Relaxed structures from a DFT study of gaseous iPrCp; name: isopropylcyclopentadienyl radical

They can include metastable forms and fragments. An ion may have rearranged or come apart. Learned potentials proposed many of the starting structures.

The neutral form of the molecule with SMILES CC(C)C1=CC=C[CH]1 (8 C and 11 H atoms, doublet), relaxed in ωB97X-D3(BJ):
19
pbc="F F F"
C -1.59 1.416 -0.425
C -1.022 -0.003 -0.487
C -1.803 -0.955 0.438
C 0.446 -0.064 -0.173
C 1.265 0.949 0.378
C 2.546 0.425 0.52
C 2.543 -0.966 0.041
C 1.28 -1.258 -0.374
H -1.04 2.098 -1.091
H -1.531 1.818 0.599
H -2.649 1.422 -0.726
H -1.139 -0.381 -1.52
H -2.871 -0.965 0.169
H -1.423 -1.986 0.373
H -1.714 -0.628 1.487
H 0.949 1.957 0.643
H 3.417 0.949 0.919
H 3.41 -1.628 0.025
H 0.926 -2.201 -0.794

The cation of the molecule with SMILES CC(C)C1=CC=C[CH]1 (8 C and 11 H atoms, charge +1, singlet), relaxed in ωB97X-D3(BJ):
19
pbc="F F F"
C -1.611 1.454 -0.049
C -0.587 0.356 0.11
C -0.969 -0.681 1.137
C 0.209 0.032 -1.205
C 0.895 0.824 -0.149
C 1.897 -0.064 0.407
C 1.886 -1.297 -0.248
C 0.858 -1.265 -1.191
H -1.316 2.201 -0.799
H -1.761 1.961 0.917
H -2.577 1.016 -0.345
H -0.221 0.456 -2.116
H -1.118 -0.184 2.107
H -1.932 -1.13 0.847
H -0.238 -1.487 1.269
H 1.031 1.909 -0.175
H 2.524 0.183 1.269
H 2.5 -2.163 0.004
H 0.531 -2.12 -1.792

The anion of the molecule with SMILES CC(C)C1=CC=C[CH]1 (8 C and 11 H atoms, charge -1, singlet), relaxed in ωB97X-D3(BJ):
19
pbc="F F F"
C -1.979 -0.658 -0.482
C -0.943 0.476 -0.422
C -1.371 1.528 0.615
C 0.459 -0.039 -0.174
C 0.914 -0.73 0.978
C 2.289 -1.032 0.8
C 2.687 -0.531 -0.462
C 1.556 0.082 -1.062
H -2.018 -1.19 0.484
H -2.996 -0.281 -0.707
H -1.698 -1.396 -1.25
H -0.937 0.972 -1.412
H -2.38 1.933 0.405
H -1.384 1.084 1.625
H -0.653 2.364 0.635
H 0.312 -0.987 1.858
H 2.928 -1.561 1.515
H 3.69 -0.602 -0.899
H 1.525 0.569 -2.044

The neutral form of the molecule with SMILES CC(C)C1=CC=C[C]1 (8 C and 10 H atoms, triplet), relaxed in ωB97X-D3(BJ):
18
pbc="F F F"
C -1.528 0.92 1.071
C -0.854 -0.38 0.635
C -1.73 -1.164 -0.354
C 0.513 -0.143 0.054
C 1.187 1.021 -0.183
C 2.494 0.705 -0.78
C 2.629 -0.683 -0.916
C 1.431 -1.191 -0.413
H -2.51 0.715 1.526
H -1.691 1.585 0.207
H -0.917 1.463 1.809
H -0.716 -1.015 1.53
H -1.903 -0.571 -1.268
H -1.249 -2.109 -0.651
H -2.708 -1.402 0.093
H 0.833 2.031 0.031
H 3.241 1.448 -1.07
H 3.479 -1.23 -1.321

The cation of the molecule with SMILES CC(C)C1=CC=C[C]1 (8 C and 10 H atoms, charge +1, doublet), relaxed in ωB97X-D3(BJ):
18
pbc="F F F"
C -0.445 1.092 1.099
C -0.556 -0.126 0.213
C -1.911 -0.789 0.256
C 0.644 -1.18 0.066
C 0.219 -0.31 -1.093
C 1.319 0.646 -1.295
C 2.369 0.401 -0.423
C 1.93 -0.664 0.368
H -1.19 1.832 0.769
H 0.541 1.571 1.096
H -0.694 0.81 2.133
H 0.365 -2.226 0.212
H -2.674 -0.069 -0.08
H -1.965 -1.681 -0.384
H -2.157 -1.074 1.29
H -0.335 -0.718 -1.945
H 1.257 1.501 -1.978
H 3.285 0.983 -0.305

The anion of the molecule with SMILES CC(C)C1=CC=C[C]1 (8 C and 10 H atoms, charge -1, doublet), relaxed in ωB97X-D3(BJ):
18
pbc="F F F"
C -1.545 0.295 1.432
C -0.902 -0.515 0.295
C -1.837 -0.552 -0.924
C 0.473 0 -0.06
C 1.707 -0.707 0.05
C 2.763 0.131 -0.384
C 2.211 1.386 -0.776
C 0.828 1.263 -0.564
H -0.898 0.289 2.324
H -1.666 1.347 1.122
H -2.54 -0.101 1.713
H -0.777 -1.555 0.654
H -2.836 -0.956 -0.669
H -1.968 0.466 -1.328
H -1.401 -1.169 -1.726
H 1.805 -1.738 0.414
H 3.825 -0.136 -0.415
H 2.758 2.252 -1.159
